Relaxed crystal structures

Sc2AlTi2N3 (P63/mmc), relaxed in r2SCAN:
{"group": "P6_3/mmc", "cell": {"a": 3.084, "c": 23.932}, "sites": [["Al", "2c", "1/3", "2/3", 0.25], ["Ti", "4e", 0, 0, 0.1573], ["Sc", "4f", "1/3", "2/3", 0.0539], ["N", "2a", 0, 0, 0], ["N", "4f", "1/3", "2/3", 0.6119]]}

Zr2TiN2 (Immm), relaxed in r2SCAN:
{"group": "Immm", "cell": {"a": 3.114, "b": 9.212, "c": 4.667}, "sites": [["Ti", "2a", 0, 0, 0], ["Zr", "4g", 0, 0.3278, 0], ["N", "4h", 0, 0.3407, 0.5]]}
